Relaxed surfaces of ScAl3N4 (Amm2)

Miller indices refer to the conventional cell with roughly a = 3.2 Å, b = 6.4 Å, c = 9.1 Å. A slab's termination, or an adsorbate's site, needn't be the most stable one. Unless it was free, the lattice is the bulk crystal's, which may come from another functional.

A (100) slab (12 Al, 16 N and 4 Sc atoms), relaxed in r2SCAN with the first 16 atoms held:
32
Lattice="5.5221 0 0 -1.8291 5.2104 0 0 0 26.0077" pbc="T T F"
Al 2.768 0.017 10.624
N 4.503 0.723 10.624
Al 4.594 2.593 10.624
N 0.923 3.26 10.624
Sc 0 0 12.21
N 1.94 0.688 12.21
Al 1.859 2.596 12.21
N 3.687 3.152 12.21
Al 2.768 0.017 13.797
N 4.503 0.723 13.797
Al 4.594 2.593 13.797
N 0.923 3.26 13.797
Sc 0 0 15.384
N 1.94 0.688 15.384
Al 1.859 2.596 15.384
N 3.687 3.152 15.384
N 4.441 0.766 7.347
N 0.805 3.344 7.617
Al -0.797 2.506 7.682
Al 1.065 5.133 7.682
Sc 5.519 0.002 8.919
N 1.913 0.725 9.049
Al 1.831 2.616 9.036
N 3.643 3.165 9.049
N 0.907 3.271 16.938
Al 2.752 0.003 16.992
Al 4.602 2.613 16.992
N 4.504 0.722 17.062
Al 2.043 2.466 18.194
N 1.798 0.701 18.452
N 3.627 3.281 18.452
Sc 5.463 0.042 18.738

A (010) slab (12 Al, 16 N and 4 Sc atoms), relaxed in r2SCAN:
32
Lattice="3.1736 0 0 0 9.0104 0 0 0 27.6367" pbc="T T F"
N 0 5.628 7.584
Al 1.587 6.43 7.795
Sc 0 0.283 8.915
N 1.587 7.996 8.893
Al 0 4.343 8.978
N 1.587 3.327 9.215
N 0 5.808 10.497
Al 1.587 6.857 10.605
N 0 1.112 10.726
Al 1.587 2.235 10.708
Sc 0 4.515 12.138
N 1.587 7.902 12.227
N 1.587 3.242 12.273
Al 0 9.008 12.269
N 0 1.163 13.782
Al 1.587 2.236 13.837
Al 1.587 6.742 13.799
N 0 5.668 13.855
N 1.587 3.397 15.41
Al 0 4.503 15.367
N 1.587 7.747 15.364
Sc 0 0.01 15.499
N 0 5.617 16.91
Al 1.587 6.74 16.929
Al 1.587 2.352 17.032
N 0 1.303 17.14
N 1.587 7.833 18.422
N 1.587 3.491 18.743
Sc 0 4.788 18.722
Al 0 8.849 18.659
Al 1.587 1.925 19.842
N 0 1.123 20.053

A (124) slab (21 Al, 28 N and 7 Sc atoms), relaxed in r2SCAN with the first 24 atoms held:
56
Lattice="6.3691 0 0 -0.0391 9.004 0 0 0 24.6252" pbc="T T F"
N 3.256 3.37 10.635
Sc 1.581 2.244 10.722
Al 4.76 2.257 10.71
N 6.269 3.43 10.72
Al 1.551 6.746 10.732
Al 4.758 6.733 10.728
N 3.153 7.872 10.718
N -0.034 7.81 10.806
N 4.837 5.614 12.227
N 4.774 1.112 12.31
Sc 3.163 4.488 12.314
Al 6.341 4.501 12.302
N 1.481 5.674 12.312
Al -0.03 8.977 12.32
Al 3.133 8.99 12.325
N 1.587 1.05 12.398
N 0.05 7.858 13.819
Al 1.591 2.217 13.912
Al 4.753 2.23 13.917
N -0.014 3.356 13.902
Al 1.553 6.745 13.894
Sc 4.744 6.732 13.906
N 3.062 7.919 13.905
N 3.168 3.295 13.991
Sc 4.758 6.473 7.325
N 0.058 7.524 7.443
N 3.193 3.485 7.598
N -0.007 3.387 7.688
N 3.222 7.693 7.672
Al 1.621 2.572 7.779
Al 1.652 6.827 7.823
Al 4.746 2.577 7.864
N 1.675 1.104 8.919
Sc 6.292 8.911 8.939
Al 3.165 8.966 9.046
N 4.68 1.187 9.096
Al -0.02 4.546 9.188
Al 3.201 4.553 9.162
N 1.596 5.576 9.219
N 4.776 5.583 9.207
N 1.581 5.557 15.445
Al 3.168 0 15.491
N 1.678 1.135 15.505
N 4.667 1.16 15.491
Al 0.014 4.432 15.524
Al 3.139 4.435 15.557
N 4.762 5.459 15.599
Sc -0.036 8.998 15.573
Al 4.733 2.522 16.763
Al 1.606 6.845 16.798
Al 4.751 6.812 16.871
N 3.182 7.741 16.92
N 6.352 3.257 16.971
N 3.184 3.365 17.076
N -0.004 7.596 17.108
Sc 1.616 2.203 17.292

A (011) slab (18 Al, 24 N and 6 Sc atoms), relaxed in r2SCAN with the first 24 atoms held:
48
Lattice="5.5221 0 0 0 6.3473 0 0 0 30.5311" pbc="T T F"
N 2.752 1.587 12.66
N 2.752 4.76 12.66
N 5.516 0 12.768
N 5.516 3.174 12.768
Al 3.688 0 13.324
Al 0.901 1.587 13.327
Al 3.688 3.174 13.324
Al 0.901 4.76 13.327
N 3.769 0 15.232
N 0.81 1.587 15.198
N 3.769 3.174 15.232
N 0.81 4.76 15.198
Sc 1.829 0 15.92
Al 4.597 1.587 15.903
Sc 1.829 3.174 15.92
Al 4.597 4.76 15.903
N 4.581 1.587 17.871
N 4.581 4.76 17.871
N 1.823 0 17.978
N 1.823 3.174 17.978
Al 5.517 0 18.534
Al 2.73 1.587 18.538
Al 5.517 3.174 18.534
Al 2.73 4.76 18.538
N 3.719 0.021 7.527
N 3.719 3.152 7.527
N 0.95 1.587 7.727
Al 4.649 1.587 7.987
Al 4.159 4.76 8.142
Al 2.092 0.298 8.214
Al 2.092 2.876 8.214
N 4.47 1.587 9.996
N 4.497 4.76 9.968
N 1.967 3.2 10.06
N 1.967 6.321 10.06
Sc 5.513 0.013 10.67
Al 2.789 1.587 10.75
Sc 5.513 3.16 10.67
Al 2.782 4.76 10.739
N 0.053 0.059 20.358
N 0.053 3.114 20.358
N 2.754 1.587 20.546
N 2.576 4.76 20.509
Al 0.969 1.587 20.655
Al 0.692 4.76 21.084
Sc 3.768 3.316 21.41
Sc 3.768 6.205 21.41
N 4.837 4.76 22.377
